Relaxed structures: P213 RhSi(111) on Fm-3m Cu(111)

1 cell of RhSi(111) on 7 of Cu(111), with [10-1] along [2-31]; the film is strained by +0.9% and +0.9% in the plane and −0.5% along its normal. The learned potential PET-MAD placed the film on the substrate, for up to three pairs of terminations. DFT then relaxed up to 6 Å on each side of the interface, with the rest of the substrate held and the rest of the film rigid, and the same atoms of each slab alone.

The interface (42 Cu, 20 Rh and 20 Si atoms), relaxed in r2SCAN+rVV10:
82
Lattice="-1.262 6.5574 0 -5.0479 -4.3716 0 0 0 38.4" pbc="T T F"
Cu -5.047 -1.462 6.994
Cu -2.523 -1.462 6.994
Cu -3.785 0.724 6.994
Cu -1.261 0.724 6.994
Cu -5.047 2.91 6.994
Cu -2.523 2.91 6.994
Cu -1.261 5.095 6.994
Cu -5.048 -2.92 9.022
Cu -3.786 -0.734 9.022
Cu -1.262 -0.734 9.022
Cu -5.048 1.452 9.022
Cu -2.524 1.452 9.022
Cu -3.786 3.638 9.022
Cu -1.262 3.638 9.022
Cu -3.781 -2.184 11.055
Cu -5.043 0.002 11.055
Cu -2.519 0.002 11.055
Cu -6.305 2.188 11.055
Cu -3.781 2.188 11.055
Cu -1.257 2.188 11.055
Cu -2.519 4.374 11.055
Cu -2.548 -1.452 13.093
Cu -5.061 -1.436 13.126
Cu -3.774 0.747 13.093
Cu -1.257 0.709 13.093
Cu -5.051 2.915 13.077
Cu -2.501 2.915 13.127
Cu -1.278 5.082 13.125
Cu -5.054 -2.911 15.096
Cu -5.048 1.441 15.096
Cu -3.773 3.641 15.094
Cu -1.311 -0.79 15.16
Cu -3.806 -0.661 15.156
Cu -2.447 1.436 15.159
Cu -1.26 3.635 15.375
Cu -3.803 -2.123 17.021
Cu -3.716 2.174 17.023
Cu -1.301 6.509 17.02
Cu -2.52 0 17.319
Cu -5.05 0.067 17.494
Cu -1.194 2.16 17.511
Cu -2.571 4.334 17.496
Si -5.05 2.917 18.756
Rh -3.77 -1.219 19.435
Rh -0.843 -0.465 19.436
Rh -2.964 1.69 19.438
Si -5.168 0.602 20.173
Si -0.686 1.992 20.169
Si -2.986 3.972 20.169
Rh -5.049 2.918 21.124
Si -2.525 0.002 21.173
Rh -4.667 -1.079 22.082
Rh -2.394 2.396 22.082
Rh -1.782 5.248 22.082
Si -0.441 1.05 22.911
Si -4.476 1.286 22.91
Si -3.924 4.229 22.91
Rh -2.526 0.001 23.7
Si -1.265 3.644 23.877
Rh -4.314 -2.042 24.745
Rh -6.173 1.657 24.745
Rh -3.401 2.571 24.746
Si -1.957 -1.595 25.582
Si -4.193 0.306 25.58
Si -1.426 1.292 25.581
Rh -1.264 3.643 26.392
Si -5.05 2.915 26.534
Rh -3.667 -1.204 27.416
Rh -0.914 -0.383 27.419
Rh -3 1.592 27.416
Si -5.218 0.55 28.274
Si -0.704 2.055 28.272
Si -2.916 3.951 28.275
Rh -5.048 2.913 28.907
Si -2.531 0.002 29.188
Rh -4.694 -1.247 30.112
Rh -2.523 2.493 30.115
Rh -1.631 5.302 30.113
Si -0.552 1.077 30.869
Si -4.45 1.169 30.865
Si -3.839 4.303 30.87
Rh -2.526 -0.003 31.465

The strained slab of P213 RhSi(111) alone (20 Rh and 20 Si atoms), relaxed in r2SCAN+rVV10:
40
Lattice="-1.262 6.5574 0 -5.0479 -4.3716 0 0 0 25.92" pbc="T T F"
Si -5.051 2.92 6.589
Rh -3.723 -1.235 7.344
Rh -0.854 -0.407 7.343
Rh -3.004 1.667 7.349
Si -5.179 0.616 7.99
Si -0.671 1.997 7.993
Si -2.994 3.965 7.995
Si -2.527 0.004 9.048
Rh -5.05 2.919 9.016
Rh -4.671 -1.059 9.946
Rh -2.377 2.391 9.946
Rh -1.798 5.236 9.943
Si -0.436 1.055 10.769
Si -4.485 1.288 10.768
Si -3.924 4.224 10.769
Rh -2.527 0.003 11.555
Si -1.266 3.647 11.735
Rh -4.316 -2.04 12.604
Rh -6.174 1.66 12.604
Rh -3.403 2.573 12.604
Si -1.958 -1.593 13.44
Si -4.194 0.308 13.439
Si -1.427 1.294 13.439
Rh -1.265 3.645 14.25
Si -5.051 2.917 14.393
Rh -3.668 -1.202 15.275
Rh -0.916 -0.381 15.278
Rh -3.001 1.594 15.275
Si -5.219 0.552 16.132
Si -0.705 2.057 16.131
Si -2.917 3.953 16.133
Rh -5.049 2.915 16.766
Si -2.533 0.004 17.047
Rh -4.695 -1.245 17.971
Rh -2.525 2.495 17.973
Rh -1.633 5.304 17.972
Si -0.553 1.079 18.727
Si -4.451 1.171 18.723
Si -3.841 4.305 18.728
Rh -2.527 -0.001 19.324

The interface (42 Cu, 20 Rh and 20 Si atoms), relaxed in r2SCAN+rVV10:
82
Lattice="-1.262 6.5574 0 -5.0479 -4.3716 0 0 0 38.4" pbc="T T F"
Cu -5.047 -1.462 7.218
Cu -2.523 -1.462 7.218
Cu -3.785 0.724 7.218
Cu -1.261 0.724 7.218
Cu -5.047 2.91 7.218
Cu -2.523 2.91 7.218
Cu -1.261 5.095 7.218
Cu -5.048 -2.92 9.246
Cu -3.786 -0.734 9.246
Cu -1.262 -0.734 9.246
Cu -5.048 1.452 9.246
Cu -2.524 1.452 9.246
Cu -3.786 3.638 9.246
Cu -1.262 3.638 9.246
Cu -3.781 -2.184 11.278
Cu -5.043 0.002 11.278
Cu -2.519 0.002 11.278
Cu -6.305 2.188 11.278
Cu -3.781 2.188 11.278
Cu -1.257 2.188 11.278
Cu -2.519 4.374 11.278
Cu -5.063 -1.451 13.313
Cu -2.487 -1.471 13.332
Cu -3.78 0.722 13.313
Cu -2.562 2.897 13.331
Cu -5.052 2.964 13.333
Cu -1.256 5.118 13.312
Cu -1.264 0.733 13.373
Cu -3.709 -0.789 15.288
Cu -5.032 1.559 15.286
Cu -1.356 3.615 15.284
Cu -5.053 -2.866 15.437
Cu -1.222 -0.742 15.437
Cu -2.566 1.438 15.438
Cu -3.788 3.647 15.566
Cu -5.047 0.007 16.976
Cu -2.572 -0.031 17.442
Cu -6.237 2.172 17.445
Cu -1.279 2.273 17.437
Cu -3.816 -2.159 17.728
Cu -3.777 2.174 17.728
Cu -2.507 4.405 17.713
Si -1.252 0.757 19.228
Rh -5.039 0.035 19.27
Rh -2.59 -1.192 19.916
Rh -5.203 2.757 19.92
Rh -2.269 2.893 19.916
Si -4.943 -1.748 20.754
Si -3.539 1 20.754
Si -1.579 5.214 20.757
Rh -1.251 0.762 21.663
Si -3.776 3.675 21.697
Rh -3.528 -0.732 22.599
Rh -5.131 1.724 22.599
Rh -1.409 3.48 22.596
Si -4.848 -2.681 23.443
Si -1.174 -0.96 23.444
Si -2.782 1.555 23.443
Rh -3.777 3.676 24.228
Si -5.036 0.035 24.404
Rh -2.655 -0.17 25.27
Rh -6.053 2.198 25.271
Rh -1.356 2.445 25.27
Si -4.012 -2.09 26.105
Si -3.71 1.981 26.106
Si -2.341 4.578 26.107
Rh -5.036 0.034 26.906
Si -1.251 0.762 27.055
Rh -2.645 -1.219 27.945
Rh -5.15 2.731 27.946
Rh -2.273 2.958 27.946
Si -4.977 -1.649 28.762
Si -3.609 0.927 28.758
Si -1.476 5.194 28.759
Rh -1.249 0.763 29.466
Si -3.778 3.679 29.858
Rh -3.417 -0.722 30.625
Rh -5.193 1.82 30.626
Rh -1.459 3.383 30.625
Si -4.742 -2.587 31.245
Si -2.915 1.608 31.243
Si -2.41 5.461 31.245

The strained slab of P213 RhSi(111) alone (20 Rh and 20 Si atoms), relaxed in r2SCAN+rVV10:
40
Lattice="-1.262 6.5574 0 -5.0479 -4.3716 0 0 0 25.6" pbc="T T F"
Rh -5.052 0.039 6.723
Si -1.251 0.771 6.862
Rh -2.525 -1.155 7.588
Rh -5.265 2.821 7.592
Rh -2.296 2.825 7.59
Si -4.974 -1.655 8.292
Si -3.614 0.949 8.289
Si -1.503 5.199 8.293
Rh -1.255 0.773 9.296
Si -3.781 3.685 9.32
Rh -3.543 -0.696 10.194
Rh -5.157 1.707 10.195
Rh -1.383 3.484 10.193
Si -4.853 -2.672 11.048
Si -1.181 -0.95 11.047
Si -2.787 1.563 11.046
Rh -3.782 3.684 11.816
Si -5.044 0.042 12.009
Rh -2.663 -0.162 12.876
Rh -6.061 2.206 12.876
Rh -1.363 2.452 12.876
Si -4.02 -2.082 13.711
Si -3.717 1.989 13.711
Si -2.349 4.586 13.712
Rh -5.044 0.042 14.512
Si -1.259 0.77 14.66
Rh -2.652 -1.211 15.55
Rh -5.157 2.739 15.551
Rh -2.28 2.966 15.551
Si -4.984 -1.641 16.368
Si -3.616 0.935 16.363
Si -1.483 5.201 16.365
Rh -1.257 0.771 17.072
Si -3.785 3.686 17.463
Rh -3.425 -0.714 18.231
Rh -5.2 1.827 18.232
Rh -1.466 3.391 18.231
Si -2.922 1.615 18.849
Si -4.749 -2.579 18.851
Si -2.418 5.469 18.85

The interface (42 Cu, 20 Rh and 20 Si atoms), relaxed in r2SCAN+rVV10:
82
Lattice="-1.262 6.5574 0 -5.0479 -4.3716 0 0 0 38.4" pbc="T T F"
Cu -5.047 -1.462 6.843
Cu -2.523 -1.462 6.843
Cu -3.785 0.724 6.843
Cu -1.261 0.724 6.843
Cu -5.047 2.91 6.843
Cu -2.523 2.91 6.843
Cu -1.261 5.095 6.843
Cu -5.048 -2.92 8.871
Cu -3.786 -0.734 8.871
Cu -1.262 -0.734 8.871
Cu -5.048 1.452 8.871
Cu -2.524 1.452 8.871
Cu -3.786 3.638 8.871
Cu -1.262 3.638 8.871
Cu -3.781 -2.184 10.903
Cu -5.043 0.002 10.903
Cu -2.519 0.002 10.903
Cu -6.305 2.188 10.903
Cu -3.781 2.188 10.903
Cu -1.257 2.188 10.903
Cu -2.519 4.374 10.903
Cu -5.044 -1.471 12.947
Cu -2.516 -1.444 12.946
Cu -3.805 0.73 12.948
Cu -2.526 2.915 12.929
Cu -1.258 0.731 12.969
Cu -5.051 2.908 12.969
Cu -1.27 5.104 12.969
Cu -3.782 -0.738 14.978
Cu -2.546 1.453 14.962
Cu -1.25 3.614 14.963
Cu -3.77 3.655 14.963
Cu -5.025 -2.949 15.056
Cu -1.247 -0.705 15.056
Cu -5.078 1.443 15.053
Cu -3.712 -2.192 17.027
Cu -5.08 -0.069 17.027
Cu -2.56 0.054 17.027
Cu -1.304 2.129 16.977
Cu -3.803 2.239 16.978
Cu -2.457 4.35 16.976
Cu -6.306 2.177 17.585
Rh -5.073 -1.826 19.11
Rh -2.204 -1.31 19.109
Rh -4.081 0.921 19.113
Si -1.561 0.871 19.687
Si -4.768 3.087 19.686
Si -1.246 4.756 19.677
Rh -2.524 2.908 20.566
Si -3.785 -0.737 20.851
Rh -5.245 -2.709 21.706
Rh -1.343 -1.012 21.703
Rh -4.762 1.517 21.705
Si -2.469 1.198 22.479
Si -4.027 3.715 22.477
Si -1.068 3.81 22.479
Rh -3.784 -0.737 23.327
Si -6.307 2.178 23.48
Rh -3.924 1.973 24.35
Rh -1.012 2.155 24.351
Rh -2.625 4.587 24.35
Si -3.717 -2.433 25.185
Si -5.281 0.053 25.185
Si -2.348 0.164 25.186
Rh -6.306 2.176 25.996
Si -2.519 2.906 26.17
Rh -5.135 -1.718 27.046
Rh -2.262 -1.419 27.048
Rh -3.955 0.922 27.047
Si -1.496 0.779 27.868
Si -4.872 3.08 27.866
Si -1.191 4.857 27.869
Rh -2.518 2.906 28.546
Si -3.785 -0.739 28.764
Rh -4.757 1.647 29.822
Rh -0.311 1.607 29.818
Rh -2.499 5.472 29.82
Si -2.509 1.156 30.528
Si -4.049 3.775 30.53
Si -1.004 3.799 30.525
Rh -3.78 -0.734 30.998
Si -0.005 -0.003 31.625

The strained slab of P213 RhSi(111) alone (20 Rh and 20 Si atoms), relaxed in r2SCAN+rVV10:
40
Lattice="-1.262 6.5574 0 -5.0479 -4.3716 0 0 0 25.6" pbc="T T F"
Rh -5.035 -1.786 6.566
Rh -2.271 -1.294 6.567
Rh -4.079 0.852 6.564
Si -1.53 0.863 7.083
Si -4.8 3.05 7.083
Si -1.269 4.791 7.089
Rh -2.533 2.901 7.96
Si -3.796 -0.743 8.259
Rh -5.27 -2.735 9.12
Rh -1.334 -1.021 9.121
Rh -4.784 1.528 9.118
Si -2.485 1.198 9.892
Si -4.032 3.709 9.89
Si -1.085 3.793 9.889
Rh -3.796 -0.743 10.718
Si -1.271 6.543 10.898
Rh -3.937 1.969 11.763
Rh -1.026 2.151 11.764
Rh -2.638 4.583 11.764
Si -3.73 -2.438 12.599
Si -5.294 0.048 12.599
Si -2.361 0.159 12.6
Rh -1.271 6.543 13.41
Si -2.533 2.901 13.583
Rh -5.149 -1.723 14.46
Rh -2.275 -1.424 14.462
Rh -3.969 0.917 14.46
Si -1.51 0.774 15.281
Si -4.886 3.075 15.279
Si -1.205 4.852 15.283
Rh -2.532 2.901 15.959
Si -3.798 -0.744 16.177
Rh -4.771 1.642 17.235
Rh -0.325 1.602 17.232
Rh -2.513 5.467 17.233
Si -2.522 1.151 17.941
Si -4.062 3.77 17.943
Si -1.018 3.794 17.939
Rh -3.794 -0.739 18.411
Si -0.018 -0.008 19.039
